Relaxed structures from a DFT study of these cases:
- the In-Zn pair (In on Ag's site and Zn on Ag's site) in Ag (Fm-3m); 108-site supercell
- In on Ag's site in Ag (Fm-3m); 108-site supercell
- Zn on Ag's site in Ag (Fm-3m); 108-site supercell

They can include metastable forms, forms that only their symmetry keeps from distorting, and reference structures, such as a clean host or a free molecule. Many lattices were held, and may come from another functional. Learned potentials proposed many of the starting structures, and made any amorphous part.

A supercell with Zn in place of Ag (107 Ag and 1 Zn atoms), relaxed in r2SCAN:
108
Lattice="0 -12.3201 0 -12.3201 0 0 0 0 -12.3201" pbc="T T T"
Ag -8.219 -12.317 -12.317
Ag -4.101 -12.317 -12.317
Ag 0 -12.298 -12.298
Ag -10.289 -10.267 -12.298
Ag -2.031 -10.267 -12.298
Ag -8.219 -8.216 -12.317
Ag -4.101 -8.216 -12.317
Ag 0 -8.235 -12.298
Ag -10.27 -6.166 -12.317
Ag -6.16 -6.161 -12.318
Ag -2.05 -6.166 -12.317
Ag -8.215 -4.107 -12.318
Ag -4.106 -4.107 -12.318
Ag -6.16 -2.052 -12.318
Ag -10.27 -2.047 -12.317
Ag -2.05 -2.047 -12.317
Ag -10.289 -12.298 -10.267
Ag -2.031 -12.298 -10.267
Ag -8.207 -10.267 -10.267
Ag -4.113 -10.267 -10.267
Zn 0 -10.267 -10.267
Ag -10.289 -8.235 -10.267
Ag -6.16 -8.21 -10.267
Ag -2.031 -8.235 -10.267
Ag -8.219 -6.166 -10.267
Ag -4.101 -6.166 -10.267
Ag 0 -6.154 -10.267
Ag -10.264 -4.107 -10.267
Ag -6.16 -4.107 -10.267
Ag -2.056 -4.107 -10.267
Ag 0 -2.059 -10.267
Ag -8.219 -2.047 -10.267
Ag -4.101 -2.047 -10.267
Ag -6.16 -0.003 -10.267
Ag -8.219 -12.317 -8.216
Ag -4.101 -12.317 -8.216
Ag 0 -12.298 -8.235
Ag -10.289 -10.267 -8.235
Ag -6.16 -10.267 -8.21
Ag -2.031 -10.267 -8.235
Ag -8.219 -8.216 -8.216
Ag -4.101 -8.216 -8.216
Ag 0 -8.235 -8.235
Ag -10.27 -6.166 -8.216
Ag -6.16 -6.161 -8.216
Ag -2.05 -6.166 -8.216
Ag -8.215 -4.107 -8.216
Ag -4.106 -4.107 -8.216
Ag 0 -4.107 -8.21
Ag -6.16 -2.052 -8.216
Ag -10.27 -2.047 -8.216
Ag -2.05 -2.047 -8.216
Ag -10.27 -12.317 -6.166
Ag -6.16 -12.318 -6.161
Ag -2.05 -12.317 -6.166
Ag -8.219 -10.267 -6.166
Ag -4.101 -10.267 -6.166
Ag 0 -10.267 -6.154
Ag -10.27 -8.216 -6.166
Ag -6.16 -8.216 -6.161
Ag -2.05 -8.216 -6.166
Ag -8.215 -6.161 -6.161
Ag -4.105 -6.161 -6.161
Ag 0 -6.166 -6.166
Ag -10.269 -4.107 -6.161
Ag -6.16 -4.107 -6.161
Ag -2.051 -4.107 -6.161
Ag -8.215 -2.052 -6.161
Ag -4.105 -2.052 -6.161
Ag 0 -2.047 -6.166
Ag -8.215 -12.318 -4.107
Ag -4.106 -12.318 -4.107
Ag -10.264 -10.267 -4.107
Ag -6.16 -10.267 -4.107
Ag -2.056 -10.267 -4.107
Ag -8.215 -8.216 -4.107
Ag -4.106 -8.216 -4.107
Ag 0 -8.21 -4.107
Ag -10.269 -6.161 -4.107
Ag -6.16 -6.161 -4.107
Ag -2.051 -6.161 -4.107
Ag -8.215 -4.107 -4.107
Ag -4.105 -4.107 -4.107
Ag 0 -4.107 -4.107
Ag -10.269 -2.052 -4.107
Ag -6.16 -2.052 -4.107
Ag -2.051 -2.052 -4.107
Ag 0 -0.003 -4.107
Ag -6.16 -12.318 -2.052
Ag 0 -10.267 -2.059
Ag -6.16 -8.216 -2.052
Ag -8.215 -6.161 -2.052
Ag -4.105 -6.161 -2.052
Ag -10.269 -4.107 -2.052
Ag -6.16 -4.107 -2.052
Ag -2.051 -4.107 -2.052
Ag -8.215 -2.052 -2.052
Ag -4.105 -2.052 -2.052
Ag -10.27 -12.317 -2.047
Ag -2.05 -12.317 -2.047
Ag -8.219 -10.267 -2.047
Ag -4.101 -10.267 -2.047
Ag -10.27 -8.216 -2.047
Ag -2.05 -8.216 -2.047
Ag 0 -6.166 -2.047
Ag 0 -2.047 -2.047
Ag -6.16 -10.267 -0.003
Ag 0 -4.107 -0.003

A supercell with In in place of Ag and Zn in place of Ag (106 Ag, 1 In and 1 Zn atoms), relaxed in r2SCAN:
108
Lattice="0 -12.3201 0 -12.3201 0 0 0 0 -12.3201" pbc="T T T"
Ag -10.253 -10.29 -12.308
Ag -10.261 -2.038 -12.306
Ag -12.297 -0.013 -12.308
Ag -8.229 -0.006 -12.306
Ag -8.224 -10.29 -10.267
Ag -4.121 -10.262 -10.267
In -0.003 -10.264 -10.267
Ag -10.251 -8.186 -10.267
Ag -6.167 -8.212 -10.267
Ag -2.076 -8.191 -10.267
Ag -8.205 -6.155 -10.267
Ag -4.114 -6.153 -10.267
Ag -0.005 -6.146 -10.267
Ag -10.257 -4.115 -10.267
Ag -6.162 -4.104 -10.267
Ag -2.055 -4.1 -10.267
Ag -4.112 -2.062 -10.267
Ag -12.297 -2.043 -10.267
Ag -8.217 -2.049 -10.267
Zn -10.193 -0.074 -10.267
Ag -6.152 -0.009 -10.267
Ag -2.081 -0.016 -10.267
Ag -10.253 -10.29 -8.226
Ag -6.167 -10.271 -8.208
Ag -2.07 -10.268 -8.194
Ag -8.215 -8.217 -8.212
Ag -4.112 -8.21 -8.209
Ag 0.001 -8.196 -8.194
Ag -10.263 -6.154 -8.205
Ag -6.16 -6.158 -8.211
Ag -2.057 -6.154 -8.209
Ag -12.316 -4.099 -8.208
Ag -8.21 -4.103 -8.211
Ag -4.108 -4.106 -8.211
Ag -6.164 -2.057 -8.211
Ag -2.05 -2.052 -8.212
Ag -10.261 -2.038 -8.227
Ag -12.297 -0.013 -8.226
Ag -8.229 -0.006 -8.227
Ag -4.112 -0.003 -8.205
Ag -12.317 -10.269 -6.156
Ag -8.214 -10.27 -6.163
Ag -4.112 -10.269 -6.154
Ag -10.263 -8.216 -6.162
Ag -6.162 -8.215 -6.157
Ag -2.057 -8.21 -6.155
Ag -12.318 -6.154 -6.154
Ag -8.211 -6.161 -6.157
Ag -4.108 -6.159 -6.157
Ag -10.263 -4.102 -6.16
Ag -6.158 -4.109 -6.157
Ag -2.052 -4.104 -6.157
Ag -12.317 -2.053 -6.163
Ag -8.21 -2.056 -6.161
Ag -4.106 -2.055 -6.157
Ag -10.263 -0.004 -6.15
Ag -6.165 -0.004 -6.16
Ag -2.051 -0.004 -6.162
Ag -10.26 -10.264 -4.107
Ag -6.162 -10.27 -4.107
Ag -2.059 -10.27 -4.107
Ag -12.317 -8.208 -4.107
Ag -8.212 -8.215 -4.107
Ag -4.11 -8.215 -4.107
Ag -10.263 -6.158 -4.107
Ag -6.159 -6.162 -4.107
Ag -2.052 -6.156 -4.107
Ag -12.317 -4.105 -4.107
Ag -8.211 -4.11 -4.107
Ag -4.104 -4.107 -4.107
Ag -10.264 -2.061 -4.107
Ag -6.157 -2.056 -4.107
Ag -2.052 -2.055 -4.107
Ag -8.206 -0.002 -4.107
Ag -4.109 -0.004 -4.107
Ag -0.002 -0.006 -4.107
Ag -12.317 -10.269 -2.057
Ag -8.214 -10.27 -2.051
Ag -4.112 -10.269 -2.059
Ag -10.263 -8.216 -2.051
Ag -6.162 -8.215 -2.056
Ag -2.057 -8.21 -2.058
Ag -12.318 -6.154 -2.059
Ag -8.211 -6.161 -2.056
Ag -4.108 -6.159 -2.056
Ag -10.263 -4.102 -2.053
Ag -6.158 -4.109 -2.056
Ag -2.052 -4.104 -2.056
Ag -12.317 -2.053 -2.051
Ag -8.21 -2.056 -2.053
Ag -4.106 -2.055 -2.056
Ag -10.263 -0.004 -2.063
Ag -6.165 -0.004 -2.053
Ag -2.051 -0.004 -2.051
Ag -6.167 -10.271 -0.005
Ag -2.07 -10.268 -0.019
Ag -8.215 -8.217 -0.001
Ag -4.112 -8.21 -0.004
Ag 0.001 -8.196 -0.019
Ag -10.263 -6.154 -0.009
Ag -6.16 -6.158 -0.002
Ag -2.057 -6.154 -0.004
Ag -12.316 -4.099 -0.005
Ag -8.21 -4.103 -0.002
Ag -4.108 -4.106 -0.002
Ag -6.164 -2.057 -0.002
Ag -2.05 -2.052 -0.001
Ag -4.112 -0.003 -0.009

A supercell with In in place of Ag and Zn in place of Ag (106 Ag, 1 In and 1 Zn atoms), relaxed in r2SCAN:
108
Lattice="0 -12.3201 0 -12.3201 0 0 0 0 -12.3201" pbc="T T T"
Ag -4.112 -12.304 -12.304
Ag -6.138 -10.267 -12.305
Ag -2.097 -10.267 -12.314
Ag -4.112 -8.229 -12.304
Ag -6.138 -12.305 -10.267
Ag -2.097 -12.314 -10.267
In -12.314 -10.267 -10.267
Ag -8.209 -10.267 -10.267
Zn -4.124 -10.267 -10.267
Ag -10.249 -8.191 -10.267
Ag -6.138 -8.228 -10.267
Ag -2.097 -8.22 -10.267
Ag -8.203 -6.161 -10.267
Ag -0.007 -6.156 -10.267
Ag -4.112 -6.148 -10.267
Ag -10.26 -4.107 -10.267
Ag -6.163 -4.107 -10.267
Ag -2.057 -4.107 -10.267
Ag -8.203 -2.052 -10.267
Ag -4.112 -2.065 -10.267
Ag -0.007 -2.057 -10.267
Ag -10.249 -0.022 -10.267
Ag -4.112 -12.304 -8.229
Ag -10.249 -10.267 -8.191
Ag -6.138 -10.267 -8.228
Ag -2.097 -10.267 -8.22
Ag -8.203 -8.213 -8.213
Ag -4.112 -8.229 -8.229
Ag -0.008 -8.2 -8.2
Ag -10.264 -6.158 -8.211
Ag -6.156 -6.162 -8.214
Ag -2.06 -6.164 -8.214
Ag -8.209 -4.107 -8.213
Ag -4.108 -4.107 -8.208
Ag -0.002 -4.107 -8.209
Ag -10.264 -2.055 -8.211
Ag -6.156 -2.051 -8.214
Ag -2.06 -2.049 -8.214
Ag -8.203 0 -8.213
Ag -0.008 -0.013 -8.2
Ag -8.203 -10.267 -6.161
Ag -0.007 -10.267 -6.156
Ag -10.264 -8.211 -6.158
Ag -6.156 -8.214 -6.162
Ag -2.06 -8.214 -6.164
Ag -8.21 -6.159 -6.159
Ag -4.107 -6.162 -6.162
Ag -0.001 -6.158 -6.158
Ag -10.266 -4.107 -6.158
Ag -6.156 -4.107 -6.159
Ag -2.054 -4.107 -6.158
Ag -8.21 -2.055 -6.159
Ag -4.107 -2.051 -6.162
Ag -0.001 -2.055 -6.158
Ag -10.264 -0.002 -6.158
Ag -6.156 0 -6.162
Ag -2.06 0 -6.164
Ag -4.112 -10.267 -6.148
Ag -10.26 -10.267 -4.107
Ag -6.163 -10.267 -4.107
Ag -2.057 -10.267 -4.107
Ag -8.209 -8.213 -4.107
Ag -4.108 -8.208 -4.107
Ag -0.002 -8.209 -4.107
Ag -10.266 -6.158 -4.107
Ag -6.156 -6.159 -4.107
Ag -2.054 -6.158 -4.107
Ag -8.21 -4.107 -4.107
Ag -4.105 -4.107 -4.107
Ag 0 -4.107 -4.107
Ag -10.266 -2.055 -4.107
Ag -6.156 -2.054 -4.107
Ag -2.054 -2.055 -4.107
Ag -8.209 0 -4.107
Ag -4.108 -0.006 -4.107
Ag -0.002 -0.004 -4.107
Ag -8.203 -10.267 -2.052
Ag -4.112 -10.267 -2.065
Ag -0.007 -10.267 -2.057
Ag -10.264 -8.211 -2.055
Ag -6.156 -8.214 -2.051
Ag -8.21 -6.159 -2.055
Ag -4.107 -6.162 -2.051
Ag -0.001 -6.158 -2.055
Ag -10.266 -4.107 -2.055
Ag -6.156 -4.107 -2.054
Ag -2.054 -4.107 -2.055
Ag -8.21 -2.055 -2.055
Ag -4.107 -2.051 -2.051
Ag -0.001 -2.055 -2.055
Ag -10.264 -0.002 -2.055
Ag -6.156 0 -2.051
Ag -2.06 -8.214 -2.049
Ag -2.06 0 -2.049
Ag -10.249 -10.267 -0.022
Ag -8.203 -8.213 0
Ag -0.008 -8.2 -0.013
Ag -10.264 -6.158 -0.002
Ag -6.156 -6.162 0
Ag -2.06 -6.164 0
Ag -8.209 -4.107 0
Ag -4.108 -4.107 -0.006
Ag -0.002 -4.107 -0.004
Ag -10.264 -2.055 -0.002
Ag -6.156 -2.051 0
Ag -2.06 -2.049 0
Ag -8.203 0 0
Ag -0.008 -0.013 -0.013

A supercell with In in place of Ag and Zn in place of Ag (106 Ag, 1 In and 1 Zn atoms), relaxed in r2SCAN:
108
Lattice="0 -12.3201 0 -12.3201 0 0 0 0 -12.3201" pbc="T T T"
Ag -8.208 -10.269 -10.276
Ag -4.118 -10.268 -10.265
In 0 -10.267 -10.274
Ag -10.25 -8.202 -10.272
Ag -6.163 -8.208 -10.266
Ag -2.07 -8.197 -10.263
Ag -8.212 -6.156 -10.267
Ag -4.111 -6.156 -10.264
Ag -12.319 -6.149 -10.265
Ag -10.26 -4.1 -10.275
Ag -6.162 -4.105 -10.267
Ag -2.059 -4.104 -10.266
Ag -12.317 -2.058 -10.276
Ag -8.214 -2.053 -10.277
Ag -4.111 -2.055 -10.267
Ag -10.25 -0.017 -10.264
Ag -6.167 -0.006 -10.275
Ag -2.065 -0.016 -10.272
Ag -10.248 -10.264 -8.194
Ag -6.163 -10.269 -8.206
Ag -2.069 -10.27 -8.194
Ag -12.317 -8.198 -8.194
Ag -8.213 -8.211 -8.21
Ag -4.11 -8.212 -8.207
Ag -10.264 -6.156 -8.21
Ag -6.162 -6.157 -8.212
Ag -2.055 -6.156 -8.207
Ag -12.318 -4.103 -8.206
Ag -8.212 -4.106 -8.215
Ag -4.109 -4.105 -8.212
Ag -10.262 -2.06 -8.212
Ag -6.161 -2.055 -8.215
Ag -2.056 -2.054 -8.21
Ag -8.206 -0.005 -8.212
Ag -4.111 -0.003 -8.21
Ag -0.002 -0.019 -8.194
Ag -4.111 -10.269 -6.155
Ag -10.262 -8.216 -6.151
Ag -6.162 -8.214 -6.156
Ag -2.055 -8.211 -6.154
Ag -12.318 -6.155 -6.155
Ag -8.212 -6.158 -6.159
Ag -4.108 -6.159 -6.156
Ag -10.264 -4.101 -6.152
Ag -6.16 -4.106 -6.16
Ag -2.053 -4.105 -6.156
Ag -8.212 -2.054 -6.154
Ag -4.109 -2.054 -6.159
Ag -10.261 -0.005 -6.162
Ag -6.166 -0.003 -6.152
Ag -2.051 -0.004 -6.151
Ag -12.316 -10.271 -6.141
Ag -8.212 -10.271 -6.148
Ag -12.315 -2.055 -6.148
Ag -10.259 -10.289 -4.086
Ag -6.165 -10.27 -4.104
Ag -2.056 -10.269 -4.103
Ag -12.318 -8.211 -4.103
Ag -8.211 -8.217 -4.104
Ag -4.11 -8.213 -4.104
Ag -10.264 -6.157 -4.111
Ag -6.159 -6.16 -4.105
Ag -2.054 -6.157 -4.104
Ag -12.317 -4.102 -4.104
Ag -8.213 -4.103 -4.106
Ag -4.107 -4.107 -4.105
Ag -6.164 -2.054 -4.106
Ag -2.049 -2.056 -4.104
Ag -10.264 -2.036 -4.085
Ag -12.298 -0.008 -4.086
Ag -8.231 -0.003 -4.085
Ag -4.109 -0.003 -4.111
Ag -12.303 -10.284 -2.066
Ag -8.228 -10.287 -2.061
Ag -4.112 -10.263 -2.056
Ag -10.263 -8.201 -2.058
Ag -6.164 -8.217 -2.055
Ag -2.054 -8.212 -2.055
Ag -8.206 -6.158 -2.055
Ag -4.109 -6.158 -2.053
Ag -0.004 -6.155 -2.056
Ag -10.264 -4.115 -2.057
Ag -6.164 -4.103 -2.054
Ag -2.05 -4.102 -2.055
Ag -4.109 -2.061 -2.055
Ag -12.3 -2.039 -2.061
Ag -8.23 -2.037 -2.057
Zn -10.26 -0.007 -2.055
Ag -6.152 -0.003 -2.057
Ag -2.066 -0.004 -2.058
Ag -10.253 -10.288 -0.047
Ag -6.167 -10.269 -0.01
Ag -2.067 -10.267 -0.02
Ag -8.214 -8.216 -0.007
Ag -4.111 -8.21 -0.001
Ag 0.001 -8.2 -0.02
Ag -10.264 -6.156 0.001
Ag -6.161 -6.157 0
Ag -2.057 -6.156 -0.001
Ag -12.318 -4.1 -0.01
Ag -8.213 -4.101 -0.004
Ag -4.109 -4.106 0
Ag -6.166 -2.054 -0.004
Ag -2.051 -2.053 -0.007
Ag -10.263 -2.034 -0.03
Ag -12.299 -0.014 -0.047
Ag -8.233 -0.004 -0.03
Ag -4.11 -0.003 0.001
